Relaxed structures from a DFT study of an O vacancy holding one H in amorphous In-Ga-Zn oxide (In:Ga:Zn = 2:3:1)

They can include metastable forms and reference structures, such as a clean host or a free molecule. Learned potentials proposed many of the starting structures, and made any amorphous part.

A periodic cell (Ga36HIn24O101Zn12, charge +1), relaxed in r2SCAN:
174
Lattice="12.9499 0 0 0 12.9499 0 0 0 12.9499" pbc="T T T"
In 11.666 3.129 0.131
O 11.916 9.57 0.083
O 7.875 6.246 0.203
O 0.239 6.823 0.16
Ga 0.45 12.778 0.276
Zn 10.143 10.36 0.381
O 0.268 1.748 0.466
O 6.345 8.802 0.632
O 4.994 0.695 0.688
O 6.818 11.422 0.805
Zn 9.549 5.51 0.852
Ga 8.04 12.779 0.856
O 1.593 11.492 1.134
In 6.521 5.07 1.334
O 10.109 1.978 1.441
O 3.116 5.474 1.45
O 9.593 12.019 1.392
O 2.661 2.41 1.519
In 3.042 0.149 1.595
In 12.248 8.239 1.609
O 5.46 3.288 1.715
O 12.631 4.13 1.702
O 12.203 12.46 1.686
O 1.872 8.327 1.85
In 1.091 5.655 1.9
O 10.41 6.804 1.965
O 7.473 1.106 2.094
In 3.933 7.684 2.096
Ga 6.655 9.951 2.119
O 10.138 9.587 2.22
O 8.288 4.264 2.349
Ga 10.947 0.615 2.386
Ga 8.664 2.423 2.437
Zn 5.618 1.208 2.634
In 0.794 2.43 2.605
O 5.622 6.436 2.625
In 3.702 3.877 2.8
O 4.948 9.542 2.787
Ga 9.494 8.089 3.029
O 7.705 8.421 2.968
In 0.608 11.554 3.07
O 4.316 12.531 3.147
O 1.65 0.518 3.233
O 0.044 6.866 3.188
O 12.834 9.534 3.229
Ga 9.397 11.106 3.163
O 7.539 11.109 3.373
O 11.998 1.812 3.467
O 1.666 4.153 3.639
Zn 11.397 5.952 3.617
Ga 1.564 8.642 3.756
Ga 4.104 10.801 3.813
O 10.158 12.719 3.846
Ga 6.658 7.247 3.906
O 4.516 2.101 4.038
O 3.1 7.622 4.072
O 2.282 10.527 4.143
Ga 8.418 4.458 4.249
O 9.166 2.453 4.271
Zn 3.139 0.796 4.558
O 8.036 6.217 4.636
O 10.553 7.589 4.552
O 4.423 4.74 4.656
O 10.227 4.846 4.669
O 9.975 10.261 4.745
In 11.228 3.003 4.936
In 11.802 9.313 5.105
O 12.596 11.556 5.137
Zn 6.888 11.725 5.108
O 7.074 3.515 5.153
Ga 5.226 3.239 5.328
O 5.75 7.774 5.398
O 5.018 11.085 5.378
Ga 1.461 4.347 5.515
Ga 11.033 12.586 5.47
In 3.981 6.534 5.612
O 0.828 8.792 5.647
O 6.946 0.598 5.821
Ga 8.071 2.007 5.759
Ga 9.448 6.757 5.835
O 12.58 4.308 5.961
O 2.372 2.894 6.073
O 2.379 0.134 6.164
O 11.237 1.342 6.161
O 1.953 6.024 6.164
In 1.448 11.227 6.237
O 8.622 8.342 6.337
Ga 9.363 10.116 6.478
O 7.558 10.569 6.623
Ga 6.835 8.546 6.703
Ga 1.06 7.478 6.909
O 10.139 11.863 6.93
O 5.294 2.753 7.096
Ga 4.493 10.779 7.082
O 11.088 9.397 7.194
Ga 1.947 1.603 7.252
O 8.876 2.464 7.372
O 2.83 10.205 7.374
Zn 5.914 0.876 7.497
O 9.787 6.106 7.504
O 12.305 6.989 7.494
Ga 12.21 5.112 7.644
O 4.443 5.979 7.625
O 5.557 9.397 7.801
In 10.934 1.813 8.14
O 5.246 12.117 8.147
Ga 5.017 4.24 8.216
O 6.982 7.261 8.155
O 0.613 11.562 8.216
O 0.324 1.672 8.279
In 11.554 11.179 8.335
Zn 6.848 10.939 8.39
O 2.004 7.806 8.453
O 0.815 4.834 8.603
O 11.304 3.825 8.684
Ga 8.682 6.974 8.72
O 2.963 1.098 8.766
Ga 7.829 2.733 8.911
Ga 11.437 8.038 8.867
O 3.421 3.886 9.03
O 7.146 1.018 9.122
In 2.575 5.833 9.067
In 5.16 7.706 9.096
O 6.587 4.097 9.19
O 11.105 0.103 9.325
O 9.604 8.539 9.305
In 2.207 9.75 9.387
In 1.132 0.156 9.657
Zn 0.307 3.319 9.66
O 12.21 9.575 9.671
O 8.109 11.152 9.782
Zn 4.287 12.738 9.852
Ga 3.227 2.457 10.116
O 4.056 9.098 10.147
O 9.132 2.91 10.18
O 8.651 5.896 10.218
O 11.637 6.631 10.22
O 2.618 11.704 10.243
O 4.564 6.049 10.275
In 10.382 4.737 10.422
Ga 7.368 12.755 10.492
Ga 9.196 9.871 10.56
O 1.404 2.091 10.74
O 4.713 1.623 10.803
In 6.671 5.573 10.791
O 6.543 7.785 11.048
O 5.772 12.014 11.004
O 1.853 6.143 11.058
Ga 10.986 12.854 11.141
O 10.501 11.06 11.272
O 12.387 4.26 11.352
Ga 0.048 6.048 11.378
Ga 12.492 10.157 11.426
O 1.365 9.588 11.477
O 12.801 12.196 11.506
O 10.743 1.534 11.87
Ga 8.99 2.305 11.947
O 8.253 0.423 12.003
O 3.182 3.483 11.997
In 4.94 9.037 11.998
In 3.584 5.594 12.185
O 8.952 9.153 12.221
Zn 2.441 11.19 12.16
O 5.638 4.706 12.384
O 9.897 4.134 12.515
O 2.303 0.391 12.566
Ga 1.928 2.234 12.61
In 5.086 2.589 12.629
H 7.596 2.791 12.629
Ga 7.63 7.969 12.578
Zn 1.781 8.202 12.798
Ga 5.382 12.038 12.786
O 3.705 7.616 12.898
O 4.129 10.737 12.935

A periodic cell (Ga36HIn24O101Zn12, charge +1), relaxed in HSE06:
174
Lattice="12.9499 0 0 0 12.9499 0 0 0 12.9499" pbc="T T T"
In 11.675 3.12 0.117
O 11.921 9.552 0.074
O 7.867 6.248 0.223
O 0.251 6.824 0.16
Ga 0.441 12.77 0.282
Zn 10.143 10.345 0.378
O 0.266 1.735 0.454
O 6.364 8.825 0.621
O 4.971 0.694 0.688
Zn 9.546 5.523 0.845
O 6.8 11.442 0.826
Ga 8.039 12.781 0.857
O 1.589 11.497 1.14
In 6.516 5.061 1.327
O 9.582 12.008 1.388
O 10.119 1.977 1.453
O 2.656 2.399 1.518
O 3.103 5.467 1.454
In 3.027 0.149 1.597
In 12.257 8.24 1.609
O 5.434 3.301 1.7
O 12.671 4.109 1.659
O 12.207 12.463 1.702
In 1.086 5.645 1.887
O 1.887 8.337 1.863
O 10.412 6.821 1.961
O 7.471 1.108 2.092
In 3.928 7.674 2.114
Ga 6.652 9.954 2.124
O 10.141 9.592 2.224
Ga 10.965 0.63 2.401
Ga 8.665 2.419 2.434
O 8.267 4.251 2.354
Zn 5.609 1.203 2.619
In 0.796 2.429 2.592
O 5.631 6.441 2.607
In 3.689 3.873 2.797
O 4.941 9.545 2.779
Ga 9.495 8.098 3.024
O 7.706 8.417 2.97
In 0.611 11.545 3.069
O 4.293 12.526 3.143
O 1.64 0.517 3.223
O 0.043 6.857 3.158
O 12.838 9.528 3.232
Ga 9.401 11.114 3.156
O 7.546 11.099 3.381
O 12.009 1.836 3.466
O 1.662 4.14 3.637
Zn 11.386 5.976 3.614
Ga 1.568 8.644 3.766
Ga 4.095 10.798 3.81
O 10.173 12.72 3.842
Ga 6.666 7.235 3.9
O 4.52 2.106 4.031
O 3.105 7.623 4.084
Ga 8.429 4.452 4.244
O 2.276 10.526 4.154
O 9.163 2.447 4.271
Zn 3.131 0.801 4.544
O 4.427 4.738 4.642
O 10.24 4.824 4.634
O 8.046 6.208 4.628
O 10.545 7.598 4.553
O 9.993 10.277 4.742
In 11.228 3.001 4.936
In 11.804 9.319 5.105
O 12.606 11.558 5.133
Zn 6.884 11.723 5.116
O 7.087 3.519 5.159
Ga 5.24 3.243 5.313
O 5.755 7.746 5.395
O 5.007 11.078 5.375
Ga 1.453 4.348 5.51
Ga 11.039 12.58 5.467
In 3.982 6.518 5.609
O 0.812 8.764 5.64
O 6.959 0.604 5.825
Ga 8.08 2.013 5.767
Ga 9.426 6.784 5.834
O 12.577 4.303 5.968
O 2.36 2.907 6.082
O 2.369 0.152 6.157
O 11.236 1.343 6.154
O 1.952 6.022 6.159
In 1.44 11.261 6.25
O 8.6 8.362 6.307
Ga 9.362 10.121 6.465
O 7.559 10.573 6.633
Ga 6.821 8.55 6.697
Ga 1.06 7.47 6.915
O 10.148 11.86 6.924
O 5.293 2.763 7.08
Ga 4.484 10.78 7.079
Ga 1.942 1.614 7.249
O 11.079 9.402 7.187
O 8.881 2.452 7.385
O 2.811 10.242 7.393
Zn 5.928 0.879 7.495
O 9.766 6.13 7.492
O 12.315 6.98 7.53
O 4.447 5.975 7.621
Ga 12.232 5.1 7.654
O 5.538 9.39 7.788
In 10.956 1.812 8.128
O 5.241 12.117 8.14
Ga 5.019 4.239 8.206
O 6.989 7.294 8.165
O 0.577 11.611 8.19
O 0.325 1.68 8.284
In 11.547 11.177 8.329
O 2.022 7.801 8.449
Zn 6.839 10.937 8.392
O 0.831 4.829 8.611
O 11.3 3.825 8.686
Ga 8.681 6.974 8.73
O 2.957 1.106 8.76
Ga 7.838 2.736 8.921
Ga 11.44 8.032 8.889
O 3.437 3.894 9.046
O 7.142 1.027 9.132
In 2.582 5.831 9.076
In 5.172 7.698 9.099
O 6.589 4.1 9.179
O 11.093 0.107 9.316
O 9.611 8.533 9.315
In 2.252 9.726 9.403
In 1.142 0.154 9.636
Zn 0.309 3.317 9.672
O 12.2 9.584 9.669
O 8.089 11.146 9.797
Zn 4.287 12.738 9.85
Ga 3.224 2.457 10.111
O 9.115 2.932 10.206
O 8.644 5.885 10.214
O 11.638 6.625 10.241
O 4.086 9.084 10.157
O 2.608 11.697 10.221
O 4.563 6.055 10.276
In 10.381 4.738 10.429
Ga 7.365 12.76 10.497
Ga 9.198 9.876 10.559
O 1.415 2.075 10.735
O 4.694 1.634 10.82
In 6.664 5.558 10.785
O 5.768 12.039 11.011
O 1.859 6.133 11.059
O 6.535 7.757 11.064
Ga 10.995 12.852 11.129
O 12.395 4.255 11.346
O 10.497 11.065 11.266
Ga 0.056 6.039 11.385
Ga 12.499 10.155 11.424
O 1.373 9.584 11.469
O 12.799 12.185 11.512
O 10.738 1.523 11.874
O 8.234 0.434 12.009
Ga 8.997 2.303 11.959
O 3.162 3.488 12.011
In 4.941 9.014 12.015
In 3.585 5.59 12.185
O 8.95 9.144 12.21
Zn 2.44 11.201 12.15
O 5.641 4.693 12.375
O 9.935 4.152 12.517
O 2.297 0.379 12.573
Ga 1.922 2.218 12.605
In 5.043 2.591 12.641
Ga 7.631 7.962 12.577
H 7.652 2.808 12.706
Zn 1.789 8.203 12.811
Ga 5.376 12.038 12.789
O 3.713 7.6 12.915
O 4.131 10.729 12.902

A periodic cell (Ga36In24O102Zn12), relaxed in r2SCAN:
174
Lattice="12.9499 0 0 0 12.9499 0 0 0 12.9499" pbc="T T T"
O 4.069 10.744 0.006
In 11.639 3.155 0.149
O 7.862 6.285 0.149
O 11.886 9.593 0.085
O 0.232 6.85 0.158
Ga 0.378 12.835 0.32
Zn 10.109 10.367 0.382
O 0.264 1.805 0.47
O 6.306 8.796 0.639
O 4.963 0.71 0.717
Zn 9.53 5.553 0.813
O 6.76 11.399 0.818
Ga 7.987 12.743 0.877
O 1.505 11.54 1.173
In 6.49 5.138 1.297
O 10.028 2.05 1.405
O 9.548 11.997 1.392
O 3.091 5.491 1.454
In 3 0.182 1.632
O 2.622 2.43 1.56
In 12.229 8.265 1.611
Ga 8.288 2.591 1.703
O 12.586 4.181 1.725
O 12.119 12.59 1.739
O 5.467 3.341 1.754
In 1.079 5.675 1.907
O 10.404 6.83 1.931
O 1.863 8.371 1.854
In 3.914 7.706 2.101
Ga 6.626 9.927 2.141
O 7.47 1.027 2.19
O 10.122 9.589 2.22
O 8.265 4.349 2.299
Ga 10.822 0.752 2.454
In 0.75 2.466 2.623
O 5.58 6.45 2.626
Zn 5.606 1.147 2.692
In 3.698 3.888 2.795
O 4.91 9.559 2.792
Ga 9.479 8.089 3.022
O 7.684 8.38 2.972
In 0.522 11.614 3.096
O 0.03 6.899 3.177
O 12.812 9.566 3.23
Ga 9.386 11.115 3.164
O 4.281 12.534 3.157
O 1.606 0.553 3.275
O 7.526 11.075 3.385
O 11.951 1.884 3.484
Zn 11.391 5.943 3.555
O 1.646 4.175 3.652
Ga 1.552 8.687 3.755
Ga 4.071 10.816 3.826
Ga 6.671 7.169 3.917
O 10.124 12.724 3.874
O 4.484 2.093 4.046
O 3.075 7.645 4.081
Ga 8.454 4.312 4.188
O 2.246 10.559 4.157
O 9.208 2.511 4.372
O 10.54 7.59 4.525
Zn 3.067 0.868 4.603
O 8.011 6.099 4.615
O 4.387 4.733 4.668
O 10.239 4.915 4.679
O 9.963 10.256 4.745
In 11.176 3.016 5
O 7.035 3.467 5.132
In 11.784 9.293 5.097
Zn 6.885 11.707 5.116
O 12.564 11.563 5.165
Ga 5.215 3.233 5.325
O 5.749 7.744 5.387
O 5.007 11.079 5.383
Ga 1.437 4.347 5.526
Ga 10.991 12.583 5.5
In 3.962 6.534 5.604
O 0.811 8.798 5.65
Ga 8.078 1.987 5.74
Ga 9.453 6.642 5.768
O 6.96 0.561 5.852
O 12.565 4.295 6.002
O 2.336 2.877 6.072
O 2.362 0.144 6.208
O 11.277 1.316 6.207
O 1.934 6.025 6.171
O 8.632 8.258 6.321
In 1.424 11.243 6.251
Ga 9.36 10.052 6.474
O 7.552 10.499 6.613
Ga 6.838 8.514 6.686
Ga 1.05 7.484 6.913
O 10.098 11.826 6.944
O 5.259 2.739 7.1
Ga 4.476 10.771 7.084
O 11.089 9.386 7.194
Ga 1.947 1.618 7.302
O 8.847 2.435 7.399
O 2.808 10.214 7.378
Zn 5.906 0.867 7.498
O 9.804 6.065 7.48
O 12.301 6.993 7.507
O 4.423 5.968 7.614
Ga 12.186 5.117 7.667
O 5.537 9.376 7.776
In 10.899 1.823 8.161
Ga 4.994 4.235 8.211
O 6.971 7.256 8.156
O 0.606 11.568 8.247
O 5.239 12.101 8.154
O 0.329 1.685 8.329
In 11.544 11.18 8.332
Zn 6.838 10.916 8.367
O 1.993 7.817 8.458
O 0.799 4.845 8.622
O 11.289 3.824 8.712
Ga 8.688 6.958 8.662
O 2.98 1.115 8.804
Ga 7.788 2.719 8.912
Ga 11.437 8.04 8.87
O 7.123 0.995 9.139
O 3.408 3.885 9.051
In 2.568 5.839 9.068
In 5.145 7.726 9.095
O 6.559 4.092 9.198
O 11.077 0.099 9.318
O 9.598 8.531 9.285
In 2.179 9.773 9.395
In 1.139 0.18 9.694
Zn 0.32 3.328 9.693
O 12.216 9.572 9.668
O 8.075 11.13 9.775
Zn 4.289 12.746 9.865
O 4.036 9.128 10.138
Ga 3.271 2.474 10.179
O 9.09 2.914 10.181
O 8.636 5.904 10.18
O 11.628 6.639 10.23
O 4.543 6.076 10.257
O 2.608 11.72 10.265
In 10.364 4.749 10.433
Ga 9.183 9.863 10.537
Ga 7.334 12.723 10.502
O 4.767 1.623 10.821
O 1.432 2.111 10.773
In 6.664 5.601 10.784
O 6.513 7.83 11.029
O 5.744 11.987 11.038
O 1.844 6.136 11.062
Ga 10.975 12.845 11.131
O 10.503 11.046 11.229
O 12.393 4.267 11.363
Ga 0.041 6.052 11.385
Ga 12.468 10.17 11.428
O 1.343 9.612 11.491
O 12.781 12.215 11.536
O 10.761 1.537 11.842
Ga 8.998 2.236 11.895
O 8.273 0.367 11.993
O 3.252 3.459 12.028
In 4.9 9.064 11.998
In 3.571 5.588 12.188
O 8.925 9.181 12.21
Zn 2.384 11.232 12.193
O 5.594 4.791 12.373
O 9.91 4.179 12.49
O 2.277 0.398 12.601
Ga 1.963 2.253 12.641
In 5.295 2.592 12.633
Ga 7.595 8.006 12.559
Zn 1.769 8.22 12.804
Ga 5.321 12.05 12.819
O 7.542 2.795 12.914
O 3.681 7.626 12.896

A periodic cell (Ga36HIn24O101Zn12, net moment 1 μB), relaxed in r2SCAN:
174
Lattice="12.9499 0 0 0 12.9499 0 0 0 12.9499" pbc="T T T"
O 11.751 9.587 0.023
In 4.429 2.632 0.076
H 7.521 3.245 0.121
O 0.317 6.794 0.07
Ga 12.81 12.927 0.123
O 0.821 1.507 0.415
Zn 9.442 6.205 0.417
Zn 10.028 10.36 0.509
O 6.188 8.822 0.697
O 4.786 0.638 0.816
O 6.601 11.396 0.936
O 1.429 11.852 0.898
O 0.281 3.963 1.043
O 9.712 2.091 1.111
Ga 7.732 12.788 1.132
In 11.098 3.843 1.408
In 6.379 5.147 1.367
O 9.42 12.146 1.399
Ga 7.912 2.714 1.548
In 12.33 8.227 1.485
In 2.849 0.242 1.609
O 3.243 5.516 1.613
O 2.927 2.381 1.791
O 10.307 7.149 1.8
O 1.834 8.294 1.828
O 12.001 12.589 1.759
O 5.471 3.301 1.911
In 1.217 5.678 1.896
In 3.933 7.682 2.102
Ga 10.582 0.729 2.21
Ga 6.537 9.948 2.213
O 7.342 1.164 2.352
O 9.991 9.827 2.352
In 0.861 2.391 2.456
O 8.092 4.342 2.451
O 5.611 6.506 2.69
Zn 5.477 1.202 2.835
O 4.825 9.589 2.833
O 11.702 2.293 2.924
In 3.723 3.925 3.04
O 12.838 6.761 2.996
Ga 9.416 8.253 3.023
In 0.46 11.626 3
O 7.615 8.478 3.057
O 12.797 9.564 3.112
O 4.124 12.605 3.224
O 1.469 0.556 3.323
Ga 9.259 11.284 3.268
Zn 11.18 5.985 3.422
O 7.418 11.204 3.466
O 1.522 4.136 3.63
Ga 1.581 8.731 3.721
O 10.088 12.887 3.831
Ga 4.051 10.874 3.87
Ga 6.651 7.216 4.012
O 3.062 7.647 4.094
O 2.201 10.584 4.074
O 4.514 2.13 4.273
Ga 8.332 4.303 4.315
O 10.491 7.668 4.462
Zn 3.063 0.859 4.582
O 9.134 2.548 4.589
O 10.164 4.97 4.678
O 7.948 6.124 4.697
O 4.461 4.794 4.814
In 11.136 3.011 4.862
O 9.985 10.546 4.869
In 11.74 9.361 5.017
O 12.569 11.531 5.085
Zn 6.854 11.786 5.279
O 5 11.094 5.421
O 7.032 3.536 5.492
Ga 1.345 4.304 5.525
O 5.719 7.793 5.475
O 0.736 8.744 5.517
Ga 10.948 12.482 5.462
Ga 5.195 3.272 5.568
In 3.943 6.592 5.701
Ga 9.438 6.671 5.757
O 11.375 1.274 5.99
Ga 8.076 2.031 6.02
O 2.393 2.922 6.028
O 12.471 4.22 5.963
O 6.944 0.609 6.073
O 1.902 5.984 6.108
O 2.42 0.106 6.193
In 1.443 11.225 6.179
O 8.642 8.32 6.251
Ga 9.36 10.114 6.57
O 7.564 10.548 6.744
Ga 0.941 7.431 6.777
Ga 6.873 8.534 6.759
O 11.068 9.378 7.133
Ga 4.468 10.742 7.125
O 10.199 11.915 7.094
Ga 2.073 1.619 7.229
O 5.109 2.77 7.324
O 2.811 10.116 7.265
O 9.809 5.955 7.433
O 12.213 6.926 7.407
Ga 11.991 5.056 7.61
Zn 5.827 0.92 7.697
O 8.962 2.264 7.689
O 4.381 5.941 7.75
O 5.548 9.359 7.845
In 11.052 1.635 7.992
O 0.413 1.71 8.074
O 7.052 7.228 8.16
O 0.684 11.371 8.174
O 5.162 12.08 8.221
O 1.913 7.771 8.275
O 0.732 4.793 8.41
In 11.617 10.993 8.39
Ga 5.052 4.247 8.493
Zn 6.743 10.907 8.522
Ga 8.723 6.785 8.704
O 2.976 1.146 8.808
O 11.262 3.684 8.756
In 2.455 5.819 8.849
Ga 11.514 7.874 8.895
O 11.742 0.101 9.245
In 5.275 7.716 9.216
Ga 7.971 2.528 9.278
O 6.701 3.943 9.323
O 9.683 8.341 9.286
In 2.039 9.692 9.284
O 6.901 1.043 9.367
Zn 0.303 3.237 9.418
O 3.448 3.987 9.384
In 1.023 0.114 9.531
O 12.57 9.26 9.553
O 7.988 10.986 9.898
Zn 4.242 12.737 9.964
O 3.836 8.953 10.104
O 11.698 6.46 10.201
Ga 3.035 2.426 10.252
O 8.733 5.801 10.259
O 2.523 11.737 10.284
O 5.027 6.017 10.382
O 9.295 0.38 10.461
Ga 9.132 9.693 10.466
In 10.484 4.599 10.578
O 10.71 10.737 10.552
Ga 7.493 12.729 10.637
O 1.225 1.997 10.692
O 9.027 2.989 10.798
Ga 10.948 12.598 10.838
O 1.945 6.288 10.878
O 6.52 8.438 10.906
In 6.871 5.213 11.007
O 5.778 12.02 11.062
O 4.258 1.52 11.224
O 12.731 4.154 11.27
Ga 0.17 5.989 11.313
Ga 12.474 9.996 11.335
O 1.339 9.491 11.519
O 12.831 11.929 11.462
In 4.787 9.205 11.932
Ga 9.385 1.562 12.01
In 3.65 5.622 11.992
O 2.729 3.691 12.133
Zn 2.181 11.165 12.136
O 8.96 9.181 12.245
O 11.15 0.835 12.253
Ga 0.95 3.063 12.326
O 7.751 0.66 12.422
O 5.47 4.531 12.495
Ga 7.418 8.192 12.481
O 10.358 4.76 12.664
Zn 1.86 8.084 12.694
Ga 5.261 12.096 12.796
O 7.594 6.348 12.89
O 3.753 7.586 12.871
O 3.938 10.835 12.897

A periodic cell (Ga36HIn24O101Zn12, net moment 1 μB), relaxed in HSE06:
174
Lattice="12.9499 0 0 0 12.9499 0 0 0 12.9499" pbc="T T T"
O 11.761 9.559 0.014
In 4.407 2.643 0.069
H 7.516 3.255 0.112
O 0.35 6.783 0.079
Ga 12.811 12.925 0.122
O 0.805 1.512 0.408
Zn 9.449 6.189 0.434
Zn 10.036 10.333 0.508
O 6.212 8.844 0.692
O 4.747 0.639 0.798
O 1.437 11.867 0.89
O 0.269 3.947 1.05
O 6.586 11.417 0.958
O 9.72 2.084 1.111
Ga 7.734 12.793 1.135
In 11.102 3.82 1.389
In 6.361 5.138 1.36
O 9.417 12.153 1.411
Ga 7.929 2.712 1.534
In 12.355 8.226 1.488
In 2.838 0.246 1.618
O 3.212 5.536 1.725
O 2.905 2.37 1.809
O 10.309 7.165 1.801
O 1.849 8.338 1.843
O 12.008 12.587 1.758
O 5.422 3.311 1.886
In 1.194 5.639 1.905
In 3.909 7.652 2.136
Ga 10.586 0.717 2.211
Ga 6.531 9.95 2.22
O 7.325 1.179 2.332
O 9.976 9.834 2.349
O 8.058 4.329 2.45
In 0.846 2.374 2.455
O 5.628 6.519 2.667
Zn 5.454 1.234 2.803
O 4.818 9.588 2.829
O 11.698 2.287 2.927
O 12.844 6.763 2.976
Ga 9.416 8.264 3.026
In 0.457 11.626 3.002
In 3.696 3.913 3.055
O 7.617 8.483 3.068
O 12.794 9.573 3.112
O 4.112 12.602 3.218
O 1.456 0.546 3.315
Ga 9.257 11.289 3.268
Zn 11.17 6.008 3.407
O 7.421 11.204 3.471
O 1.489 4.103 3.643
Ga 1.583 8.746 3.732
O 10.099 12.882 3.835
Ga 4.045 10.87 3.866
Ga 6.656 7.211 4.005
O 3.067 7.676 4.125
O 2.195 10.592 4.09
O 4.511 2.137 4.278
Ga 8.334 4.3 4.308
O 10.487 7.678 4.463
Zn 3.066 0.849 4.57
O 9.136 2.554 4.605
O 10.166 4.965 4.652
O 7.954 6.12 4.686
O 4.454 4.791 4.81
In 11.131 3.014 4.852
O 9.987 10.535 4.855
In 11.739 9.371 5.015
O 12.573 11.536 5.085
Zn 6.846 11.79 5.284
O 4.986 11.097 5.42
O 7.033 3.536 5.484
Ga 1.327 4.303 5.531
O 5.726 7.763 5.477
O 0.716 8.732 5.509
Ga 10.959 12.495 5.465
Ga 5.198 3.28 5.57
In 3.938 6.579 5.697
Ga 9.433 6.673 5.746
O 11.369 1.29 5.995
Ga 8.078 2.042 6.03
O 12.455 4.215 5.967
O 6.956 0.617 6.083
O 2.386 2.945 6.055
O 1.888 5.987 6.098
O 2.392 0.122 6.178
In 1.437 11.246 6.189
O 8.637 8.316 6.253
Ga 9.364 10.109 6.551
O 7.571 10.54 6.736
Ga 0.931 7.432 6.774
Ga 6.87 8.525 6.753
O 11.067 9.392 7.12
Ga 4.469 10.741 7.125
O 10.208 11.909 7.079
Ga 2.055 1.624 7.22
O 5.123 2.796 7.329
O 2.801 10.157 7.29
O 9.803 5.958 7.416
O 12.219 6.921 7.446
Ga 11.998 5.051 7.611
Zn 5.838 0.929 7.7
O 8.969 2.266 7.697
O 4.366 5.935 7.741
O 5.547 9.356 7.833
In 11.059 1.649 7.992
O 0.411 1.71 8.086
O 7.06 7.247 8.174
O 0.662 11.388 8.165
O 5.167 12.079 8.217
O 1.919 7.775 8.26
O 0.742 4.781 8.395
In 11.614 10.99 8.379
Ga 5.059 4.264 8.507
Zn 6.757 10.915 8.502
Ga 8.733 6.784 8.693
O 2.973 1.139 8.787
O 11.267 3.693 8.764
In 2.448 5.818 8.818
Ga 11.534 7.859 8.938
O 11.736 0.112 9.239
In 5.292 7.737 9.224
Ga 7.978 2.533 9.284
O 6.705 3.94 9.341
O 9.702 8.326 9.297
In 2.054 9.678 9.291
O 6.918 1.045 9.367
Zn 0.303 3.243 9.43
O 3.459 4.002 9.411
In 1.018 0.115 9.518
O 12.583 9.258 9.558
O 7.971 10.971 9.909
Zn 4.239 12.719 9.965
O 3.841 8.94 10.118
Ga 3.049 2.41 10.21
O 8.736 5.783 10.238
O 11.711 6.449 10.232
O 5.057 6.014 10.345
O 2.505 11.738 10.271
O 9.292 0.35 10.474
Ga 9.145 9.698 10.454
O 10.722 10.734 10.527
In 10.484 4.601 10.582
Ga 7.49 12.729 10.64
O 1.255 2.004 10.688
O 9.059 2.969 10.79
O 1.951 6.276 10.844
Ga 10.955 12.591 10.828
O 6.498 8.419 10.929
In 6.881 5.222 11.007
O 5.777 12.05 11.074
O 4.255 1.548 11.221
O 12.75 4.148 11.279
Ga 0.192 5.977 11.326
Ga 12.489 9.995 11.335
O 1.349 9.483 11.524
O 12.825 11.922 11.466
In 3.665 5.622 11.917
Ga 9.391 1.543 12.001
In 4.78 9.166 11.959
Zn 2.185 11.161 12.132
O 2.729 3.733 12.191
O 8.96 9.185 12.226
O 11.145 0.815 12.251
Ga 0.971 3.061 12.327
O 7.761 0.661 12.428
O 5.471 4.553 12.484
Ga 7.428 8.193 12.482
O 10.369 4.756 12.659
Zn 1.875 8.086 12.723
Ga 5.257 12.091 12.803
O 7.604 6.35 12.889
O 3.758 7.539 12.885
O 3.948 10.819 12.865
